Relaxed crystal structures

ZnBe2O3 (Imm2), relaxed in r2SCAN:
{"group": "Imm2", "cell": {"a": 2.81, "b": 8.566, "c": 4.094}, "sites": [["Zn", "2a", 0, 0, 0], ["Be", "4d", 0, 0.3285, 0.0046], ["O", "2b", 0, 0.5, 0.83], ["O", "4d", 0, 0.1885, 0.7289]]}

MgBe2O3 (Imm2), relaxed in r2SCAN:
{"group": "Imm2", "cell": {"a": 2.847, "b": 8.599, "c": 4.055}, "sites": [["Mg", "2a", 0, 0, 0], ["Be", "4d", 0, 0.3285, -0.0031], ["O", "2b", 0, 0.5, 0.8197], ["O", "4d", 0, 0.1873, 0.7242]]}

ZnBe2O3 (I-4m2), relaxed in r2SCAN:
{"group": "I-4m2", "cell": {"a": 2.816, "c": 12.542}, "sites": [["Zn", "2a", 0, 0, 0], ["Be", "4e", 0, 0, 0.3223], ["O", "4f", 0, 0.5, 0.1062], ["O", "2d", 0, 0.5, 0.75]]}

Be2PdO3 (P42/mmc), relaxed in r2SCAN:
{"group": "P4_2/mmc", "cell": {"a": 2.833, "c": 12.844}, "sites": [["Pd", "2c", 0, 0.5, 0], ["Be", "4i", 0, 0.5, 0.3204], ["O", "4g", 0, 0, 0.1131], ["O", "2f", 0.5, 0.5, 0.25]]}

Be2NiO3 (P42/mmc), relaxed in r2SCAN:
{"group": "P4_2/mmc", "cell": {"a": 2.737, "c": 12.421}, "sites": [["Ni", "2c", 0, 0.5, 0], ["Be", "4i", 0, 0.5, 0.3253], ["O", "4g", 0, 0, 0.1024], ["O", "2f", 0.5, 0.5, 0.25]]}

Be2PtO3 (P42/mmc), relaxed in r2SCAN:
{"group": "P4_2/mmc", "cell": {"a": 2.875, "c": 12.712}, "sites": [["Pt", "2c", 0, 0.5, 0], ["Be", "4i", 0, 0.5, 0.3199], ["O", "4g", 0, 0, 0.1143], ["O", "2f", 0.5, 0.5, 0.25]]}

Be2NiO3 (P42/mmc), relaxed in HSEsol:
{"group": "P4_2/mmc", "cell": {"a": 2.715, "c": 12.341}, "sites": [["Ni", "2c", 0, 0.5, 0], ["Be", "4i", 0, 0.5, 0.3252], ["O", "4g", 0, 0, 0.1016], ["O", "2f", 0.5, 0.5, 0.25]]}

Be2NiO3 (Cmc21), relaxed in r2SCAN:
{"group": "Cmc2_1", "cell": {"a": 8.98, "b": 4.883, "c": 4.429}, "sites": [["Ni", "4a", 0, 0.3062, 0], ["Be", "8b", 0.1759, 0.8389, 0.0431], ["O", "8b", 0.1948, 0.8529, 0.4079], ["O", "4a", 0, 0.2823, 0.4718]]}

Be2NiO3 (P-4m2), relaxed in r2SCAN:
{"group": "P-4m2", "cell": {"a": 2.73, "c": 12.479}, "sites": [["Ni", "2g", 0, 0.5, 0.0997], ["Be", "2g", 0, 0.5, 0.7249], ["Be", "2g", 0, 0.5, 0.4251], ["O", "1a", 0, 0, 0], ["O", "2e", 0, 0, 0.2027], ["O", "2f", 0.5, 0.5, 0.3502], ["O", "1d", 0, 0, 0.5]]}
